Relaxed crystal structures

Cu5Ge (R32), relaxed in r2SCAN:
{"group": "R32", "cell": {"a": 4.46, "c": 12.546}, "sites": [["Cu", "6c", 0, 0, 0.1667], ["Cu", "9d", 0.3321, 0, 0], ["Ge", "3b", 0, 0, 0.5]]}

CaLaCu4 (Immm), relaxed in r2SCAN:
{"group": "Immm", "cell": {"a": 4.227, "b": 7.296, "c": 7.801}, "sites": [["Ca", "2a", 0, 0, 0], ["La", "2c", 0.5, 0.5, 0], ["Cu", "8l", 0, 0.3332, 0.249]]}

CaLaCu4 (Imm2), relaxed in r2SCAN:
{"group": "Imm2", "cell": {"a": 4.366, "b": 7.149, "c": 7.336}, "sites": [["Ca", "2a", 0, 0, 0.538], ["La", "2b", 0, 0.5, 0.4478], ["Cu", "4d", 0, 0.1889, 0.1604], ["Cu", "4d", 0, 0.3102, 0.8313]]}

Li2Cu3Si (R-3m), relaxed in r2SCAN:
{"group": "R-3m", "cell": {"a": 4.91, "c": 11.369}, "sites": [["Li", "6c", 0, 0, 0.3736], ["Cu", "9d", 0.5, 0, 0.5], ["Si", "3a", 0, 0, 0]]}

LuCu4Be (R3m), relaxed in r2SCAN:
{"group": "R3m", "cell": {"a": 4.878, "c": 11.425}, "sites": [["Lu", "3a", 0, 0, 0], ["Cu", "3a", 0, 0, 0.2529], ["Cu", "9b", 0.165, 0.835, 0.4558], ["Be", "3a", 0, 0, 0.6187]]}

LuCu4Be (P-6m2), relaxed in r2SCAN:
{"group": "P-6m2", "cell": {"a": 4.959, "c": 3.83}, "sites": [["Lu", "1a", 0, 0, 0], ["Be", "1c", "1/3", "2/3", 0], ["Cu", "1e", "2/3", "1/3", 0], ["Cu", "3k", 0.4961, 0.5039, 0.5]]}

CaCu3Zn2 (P6/mmm), relaxed in r2SCAN:
{"group": "P6/mmm", "cell": {"a": 5.181, "c": 4.029}, "sites": [["Ca", "1a", 0, 0, 0], ["Cu", "3g", 0.5, 0, 0.5], ["Zn", "2c", "1/3", "2/3", 0]]}

CaCu3Zn2 (Cmmm), relaxed in r2SCAN:
{"group": "Cmmm", "cell": {"a": 5.21, "b": 8.831, "c": 4.071}, "sites": [["Ca", "2a", 0, 0, 0], ["Cu", "4i", 0, 0.337, 0], ["Cu", "2c", 0.5, 0, 0.5], ["Zn", "4f", 0.25, 0.25, 0.5]]}
